Relaxed structures from a DFT study of cyclo[CH2CH2CH2CH2CH] adsorbed on Al-terminated RuAl(100)

They can include metastable forms and reference structures, such as a clean host or a free molecule. Learned potentials proposed many of the starting structures, and made any amorphous part.

A slab (Al48C5H9Ru36), relaxed in rev-vdW-DF2 with the first 48 atoms held:
98
Lattice="10.7907 0 0 -4.1503 9.9606 0 0 0 27.5" pbc="T T F"
Al 0 0 6
Al 4.15 0.83 6
Al 8.3 1.66 6
Al 1.66 2.49 6
Al 5.81 3.32 6
Al -0.83 4.15 6
Al 3.32 4.98 6
Al 7.471 5.81 6
Al 0.83 6.64 6
Al 4.98 7.471 6
Al -1.66 8.3 6
Al 2.49 9.131 6
Ru 2.075 0.415 7.496
Ru 6.225 1.245 7.496
Ru -0.415 2.075 7.496
Ru 3.735 2.905 7.496
Ru 7.886 3.735 7.496
Ru 1.245 4.565 7.496
Ru 5.395 5.395 7.496
Ru -1.245 6.225 7.496
Ru 2.905 7.056 7.496
Ru 7.055 7.886 7.496
Ru 0.415 8.716 7.496
Ru 4.565 9.546 7.496
Al 0 0 8.993
Al 4.15 0.83 8.993
Al 8.3 1.66 8.993
Al 1.66 2.49 8.993
Al 5.81 3.32 8.993
Al -0.83 4.15 8.993
Al 3.32 4.98 8.993
Al 7.471 5.81 8.993
Al 0.83 6.64 8.993
Al 4.98 7.471 8.993
Al -1.66 8.3 8.993
Al 2.49 9.131 8.993
Ru 2.075 0.415 10.489
Ru 6.225 1.245 10.489
Ru -0.415 2.075 10.489
Ru 3.735 2.905 10.489
Ru 7.886 3.735 10.489
Ru 1.245 4.565 10.489
Ru 5.395 5.395 10.489
Ru -1.245 6.225 10.489
Ru 2.905 7.056 10.489
Ru 7.055 7.886 10.489
Ru 0.415 8.716 10.489
Ru 4.565 9.546 10.489
Al 0.01 0.004 11.974
Al 4.15 0.83 11.992
Al 8.292 1.656 11.973
Al 1.659 2.489 11.973
Al 5.807 3.315 11.972
Al -0.83 4.149 11.967
Al 3.32 4.971 11.972
Al 7.47 5.81 11.966
Al 0.83 6.651 11.972
Al 4.979 7.471 11.967
Al -1.658 8.306 11.972
Al 2.49 9.131 11.973
Ru 2.099 0.423 13.541
Ru 6.205 1.239 13.537
Ru -0.423 2.076 13.53
Ru 3.736 2.882 13.535
Ru 7.885 3.738 13.524
Ru 1.239 4.573 13.526
Ru 5.398 5.395 13.523
Ru -1.248 6.224 13.521
Ru 2.909 7.05 13.529
Ru 7.057 7.884 13.524
Ru 0.412 8.739 13.535
Ru 4.574 9.543 13.53
Al 0.024 0.005 14.789
Al 8.273 1.654 14.788
Al 1.663 2.492 14.79
Al 5.807 3.316 14.792
Al -0.832 4.152 14.797
Al 3.324 4.957 14.782
Al 7.47 5.81 14.795
Al 0.825 6.666 14.785
Al 4.982 7.467 14.796
Al -1.652 8.306 14.789
Al 2.492 9.131 14.793
Al 4.166 0.832 15.077
H 1.927 9.401 16.931
H 5.385 2.845 17.006
C 4.365 0.885 17.109
H 3.379 0.582 17.509
C 4.697 2.272 17.689
C 1.297 9.909 17.709
H 3.811 2.915 17.812
H 7.213 1.188 18.006
H 0.847 9.076 18.272
C 6.356 0.82 18.601
C 5.472 2.011 18.985
H 6.045 2.881 19.343
H 6.767 0.275 19.462
H 4.766 1.72 19.783

A slab (Al48C5H9Ru36), relaxed in rev-vdW-DF2 with the first 48 atoms held:
98
Lattice="10.7907 0 0 -4.1503 9.9606 0 0 0 27.5" pbc="T T F"
Al 0 0 6
Al 4.15 0.83 6
Al 8.3 1.66 6
Al 1.66 2.49 6
Al 5.81 3.32 6
Al -0.83 4.15 6
Al 3.32 4.98 6
Al 7.471 5.81 6
Al 0.83 6.64 6
Al 4.98 7.471 6
Al -1.66 8.3 6
Al 2.49 9.131 6
Ru 2.075 0.415 7.496
Ru 6.225 1.245 7.496
Ru -0.415 2.075 7.496
Ru 3.735 2.905 7.496
Ru 7.886 3.735 7.496
Ru 1.245 4.565 7.496
Ru 5.395 5.395 7.496
Ru -1.245 6.225 7.496
Ru 2.905 7.056 7.496
Ru 7.055 7.886 7.496
Ru 0.415 8.716 7.496
Ru 4.565 9.546 7.496
Al 0 0 8.993
Al 4.15 0.83 8.993
Al 8.3 1.66 8.993
Al 1.66 2.49 8.993
Al 5.81 3.32 8.993
Al -0.83 4.15 8.993
Al 3.32 4.98 8.993
Al 7.471 5.81 8.993
Al 0.83 6.64 8.993
Al 4.98 7.471 8.993
Al -1.66 8.3 8.993
Al 2.49 9.131 8.993
Ru 2.075 0.415 10.489
Ru 6.225 1.245 10.489
Ru -0.415 2.075 10.489
Ru 3.735 2.905 10.489
Ru 7.886 3.735 10.489
Ru 1.245 4.565 10.489
Ru 5.395 5.395 10.489
Ru -1.245 6.225 10.489
Ru 2.905 7.056 10.489
Ru 7.055 7.886 10.489
Ru 0.415 8.716 10.489
Ru 4.565 9.546 10.489
Al 4.151 0.828 11.967
Al 8.301 1.651 11.972
Al 1.66 2.49 11.966
Al 5.81 3.33 11.972
Al -0.831 4.151 11.967
Al 3.322 4.986 11.972
Al 7.471 5.811 11.974
Al 0.84 6.644 11.974
Al 4.98 7.471 11.992
Al -1.669 8.296 11.973
Al 2.489 9.13 11.973
Al 6.637 9.956 11.972
Ru 2.075 0.417 13.524
Ru 6.219 1.252 13.526
Ru -0.412 2.074 13.523
Ru 3.733 2.904 13.521
Ru 7.889 3.729 13.529
Ru 1.246 4.564 13.524
Ru 5.392 5.418 13.534
Ru -1.236 6.223 13.53
Ru 2.928 7.063 13.541
Ru 7.034 7.879 13.538
Ru 0.407 8.717 13.53
Ru 4.567 9.522 13.536
Al 4.148 0.831 14.797
Al 8.304 1.636 14.783
Al 1.659 2.49 14.795
Al 5.805 3.346 14.785
Al -0.829 4.147 14.796
Al 3.328 4.986 14.789
Al 7.472 5.81 14.793
Al 0.854 6.645 14.789
Al -1.687 8.294 14.788
Al 2.493 9.132 14.791
Al 6.637 9.955 14.793
Al 4.995 7.471 15.077
H 6.911 6.085 16.933
H 6.229 9.463 17.028
C 5.188 7.516 17.109
H 4.199 7.215 17.505
C 6.263 6.572 17.71
C 5.523 8.898 17.698
H 4.641 9.549 17.807
H -2.76 7.792 18.074
H 5.806 5.723 18.245
C 7.152 7.428 18.637
C 6.268 8.624 19.009
H -3.95 9.487 19.384
H 7.532 6.871 19.506
H 5.543 8.335 19.789

A slab (Al48C5H9Ru36), relaxed in rev-vdW-DF2 with the first 48 atoms held:
98
Lattice="10.7907 0 0 -4.1503 9.9606 0 0 0 27.5" pbc="T T F"
Al 0 0 6
Al 4.15 0.83 6
Al 8.3 1.66 6
Al 1.66 2.49 6
Al 5.81 3.32 6
Al -0.83 4.15 6
Al 3.32 4.98 6
Al 7.471 5.81 6
Al 0.83 6.64 6
Al 4.98 7.471 6
Al -1.66 8.3 6
Al 2.49 9.131 6
Ru 2.075 0.415 7.496
Ru 6.225 1.245 7.496
Ru -0.415 2.075 7.496
Ru 3.735 2.905 7.496
Ru 7.886 3.735 7.496
Ru 1.245 4.565 7.496
Ru 5.395 5.395 7.496
Ru -1.245 6.225 7.496
Ru 2.905 7.056 7.496
Ru 7.055 7.886 7.496
Ru 0.415 8.716 7.496
Ru 4.565 9.546 7.496
Al 0 0 8.993
Al 4.15 0.83 8.993
Al 8.3 1.66 8.993
Al 1.66 2.49 8.993
Al 5.81 3.32 8.993
Al -0.83 4.15 8.993
Al 3.32 4.98 8.993
Al 7.471 5.81 8.993
Al 0.83 6.64 8.993
Al 4.98 7.471 8.993
Al -1.66 8.3 8.993
Al 2.49 9.131 8.993
Ru 2.075 0.415 10.489
Ru 6.225 1.245 10.489
Ru -0.415 2.075 10.489
Ru 3.735 2.905 10.489
Ru 7.886 3.735 10.489
Ru 1.245 4.565 10.489
Ru 5.395 5.395 10.489
Ru -1.245 6.225 10.489
Ru 2.905 7.056 10.489
Ru 7.055 7.886 10.489
Ru 0.415 8.716 10.489
Ru 4.565 9.546 10.489
Al -0.001 0 11.973
Al 4.148 0.824 11.972
Al 8.302 1.66 11.967
Al 1.66 2.48 11.972
Al 5.81 3.321 11.966
Al -0.83 4.16 11.972
Al 3.32 4.982 11.967
Al 7.474 5.816 11.972
Al 0.831 6.642 11.973
Al 4.988 7.474 11.973
Al -1.66 8.3 11.992
Al 2.48 9.126 11.974
Ru 2.078 0.392 13.533
Ru 6.224 1.247 13.523
Ru -0.419 2.081 13.529
Ru 3.738 2.907 13.521
Ru 7.883 3.736 13.522
Ru 1.251 4.559 13.525
Ru 5.395 5.394 13.524
Ru -1.246 6.249 13.536
Ru 2.913 7.055 13.532
Ru 7.076 7.892 13.537
Ru 0.391 8.708 13.542
Ru 4.556 9.549 13.53
Al 10.789 0.001 14.794
Al 4.142 0.825 14.788
Al 8.299 1.664 14.796
Al 1.665 2.465 14.783
Al 5.811 3.32 14.795
Al -0.834 4.175 14.784
Al 3.322 4.979 14.797
Al 7.473 5.815 14.79
Al 0.826 6.638 14.793
Al 5.007 7.477 14.788
Al 2.466 9.127 14.789
Al -1.677 8.297 15.078
H 7.909 6.263 16.931
H -3.588 9.685 16.985
C -1.891 8.273 17.111
H -0.867 8.381 17.516
C -2.524 6.989 17.709
C -2.743 9.422 17.682
H 1.971 0.397 17.818
H 6.151 7.439 17.957
H -1.791 6.409 18.294
C 7.07 7.436 18.573
C -3.381 8.878 18.965
H 6.535 9.454 19.304
H 6.885 6.773 19.431
H -2.635 8.886 19.779

A slab (Al48C5H9Ru36), relaxed in rev-vdW-DF2 with the first 48 atoms held:
98
Lattice="10.7907 0 0 -4.1503 9.9606 0 0 0 27.5" pbc="T T F"
Al 0 0 6
Al 4.15 0.83 6
Al 8.3 1.66 6
Al 1.66 2.49 6
Al 5.81 3.32 6
Al -0.83 4.15 6
Al 3.32 4.98 6
Al 7.471 5.81 6
Al 0.83 6.64 6
Al 4.98 7.471 6
Al -1.66 8.3 6
Al 2.49 9.131 6
Ru 2.075 0.415 7.496
Ru 6.225 1.245 7.496
Ru -0.415 2.075 7.496
Ru 3.735 2.905 7.496
Ru 7.886 3.735 7.496
Ru 1.245 4.565 7.496
Ru 5.395 5.395 7.496
Ru -1.245 6.225 7.496
Ru 2.905 7.056 7.496
Ru 7.055 7.886 7.496
Ru 0.415 8.716 7.496
Ru 4.565 9.546 7.496
Al 0 0 8.993
Al 4.15 0.83 8.993
Al 8.3 1.66 8.993
Al 1.66 2.49 8.993
Al 5.81 3.32 8.993
Al -0.83 4.15 8.993
Al 3.32 4.98 8.993
Al 7.471 5.81 8.993
Al 0.83 6.64 8.993
Al 4.98 7.471 8.993
Al -1.66 8.3 8.993
Al 2.49 9.131 8.993
Ru 2.075 0.415 10.489
Ru 6.225 1.245 10.489
Ru -0.415 2.075 10.489
Ru 3.735 2.905 10.489
Ru 7.886 3.735 10.489
Ru 1.245 4.565 10.489
Ru 5.395 5.395 10.489
Ru -1.245 6.225 10.489
Ru 2.905 7.056 10.489
Ru 7.055 7.886 10.489
Ru 0.415 8.716 10.489
Ru 4.565 9.546 10.489
Al 4.151 0.83 11.965
Al 8.3 1.67 11.974
Al 1.658 2.49 11.966
Al 5.814 3.325 11.972
Al -0.832 4.151 11.973
Al 3.331 4.984 11.972
Al 7.471 5.81 11.993
Al 0.82 6.637 11.973
Al 4.98 7.471 11.973
Al -1.663 8.295 11.972
Al 2.492 9.13 11.967
Al 6.64 9.951 11.973
Ru 2.078 0.416 13.523
Ru 6.224 1.244 13.522
Ru -0.411 2.069 13.529
Ru 3.735 2.902 13.521
Ru 7.882 3.759 13.541
Ru 1.254 4.563 13.524
Ru 5.419 5.401 13.54
Ru -1.268 6.219 13.54
Ru 2.896 7.056 13.528
Ru 7.059 7.863 13.538
Ru 0.415 8.718 13.523
Ru 4.56 9.553 13.533
Al 4.151 0.83 14.795
Al 8.295 1.685 14.79
Al 1.662 2.489 14.796
Al 5.813 3.324 14.788
Al -0.828 4.152 14.784
Al 3.344 4.985 14.785
Al 0.805 6.635 14.787
Al 4.981 7.469 14.786
Al -1.662 8.297 14.791
Al 2.488 9.13 14.797
Al 6.646 9.936 14.785
Al 7.468 5.823 15.089
H -2.038 7.744 17.049
C 7.604 5.831 17.134
H 5.108 7.208 17.07
H 8.322 5.014 17.343
H 5.611 4.867 17.408
H 6.717 8.848 17.529
C -2.679 7.15 17.747
C 6.291 5.588 17.902
C 5.665 6.982 18.011
C 6.853 7.953 18.162
H -2.032 6.971 18.625
H 4.919 7.072 18.815
H 6.485 5.196 18.919
H 6.941 8.315 19.197

A slab (Al48C5H9Ru36), relaxed in rev-vdW-DF2 with the first 48 atoms held:
98
Lattice="10.7907 0 0 -4.1503 9.9606 0 0 0 27.5" pbc="T T F"
Al 0 0 6
Al 4.15 0.83 6
Al 8.3 1.66 6
Al 1.66 2.49 6
Al 5.81 3.32 6
Al -0.83 4.15 6
Al 3.32 4.98 6
Al 7.471 5.81 6
Al 0.83 6.64 6
Al 4.98 7.471 6
Al -1.66 8.3 6
Al 2.49 9.131 6
Ru 2.075 0.415 7.496
Ru 6.225 1.245 7.496
Ru -0.415 2.075 7.496
Ru 3.735 2.905 7.496
Ru 7.886 3.735 7.496
Ru 1.245 4.565 7.496
Ru 5.395 5.395 7.496
Ru -1.245 6.225 7.496
Ru 2.905 7.056 7.496
Ru 7.055 7.886 7.496
Ru 0.415 8.716 7.496
Ru 4.565 9.546 7.496
Al 0 0 8.993
Al 4.15 0.83 8.993
Al 8.3 1.66 8.993
Al 1.66 2.49 8.993
Al 5.81 3.32 8.993
Al -0.83 4.15 8.993
Al 3.32 4.98 8.993
Al 7.471 5.81 8.993
Al 0.83 6.64 8.993
Al 4.98 7.471 8.993
Al -1.66 8.3 8.993
Al 2.49 9.131 8.993
Ru 2.075 0.415 10.489
Ru 6.225 1.245 10.489
Ru -0.415 2.075 10.489
Ru 3.735 2.905 10.489
Ru 7.886 3.735 10.489
Ru 1.245 4.565 10.489
Ru 5.395 5.395 10.489
Ru -1.245 6.225 10.489
Ru 2.905 7.056 10.489
Ru 7.055 7.886 10.489
Ru 0.415 8.716 10.489
Ru 4.565 9.546 10.489
Al 0.004 0.004 11.972
Al 4.15 0.829 11.973
Al 8.31 1.664 11.972
Al 1.661 2.49 11.992
Al 5.802 3.317 11.972
Al -0.83 4.151 11.974
Al 3.317 4.975 11.972
Al 7.471 5.809 11.967
Al 0.83 6.631 11.973
Al 4.98 7.47 11.966
Al -1.66 8.311 11.974
Al 2.488 9.13 11.967
Ru 2.073 0.439 13.541
Ru 6.235 1.242 13.525
Ru -0.392 2.082 13.534
Ru 3.714 2.897 13.535
Ru 7.879 3.736 13.53
Ru 1.247 4.543 13.538
Ru 5.394 5.397 13.523
Ru -1.251 6.233 13.53
Ru 2.907 7.056 13.524
Ru 7.053 7.886 13.523
Ru 0.419 8.709 13.531
Ru 4.565 9.543 13.521
Al 0.003 0.009 14.788
Al 4.151 0.834 14.791
Al 8.326 1.665 14.784
Al 5.787 3.314 14.784
Al -0.83 4.151 14.795
Al 3.317 4.976 14.791
Al 7.467 5.81 14.796
Al 0.834 6.613 14.789
Al 4.981 7.469 14.795
Al -1.665 8.324 14.789
Al 2.492 9.129 14.797
Al 1.66 2.505 15.077
H 3.057 4.412 16.934
H -0.335 3.736 17.021
C 1.614 2.698 17.109
H 1.913 1.709 17.505
C 0.231 3.035 17.696
C 2.559 3.772 17.71
H -0.419 2.153 17.81
H 1.336 5.543 18.049
H 3.4 3.314 18.256
C 1.7 4.671 18.624
C 0.503 3.79 19.001
H -0.361 4.365 19.37
H 2.254 5.061 19.49
H 0.791 3.071 19.787
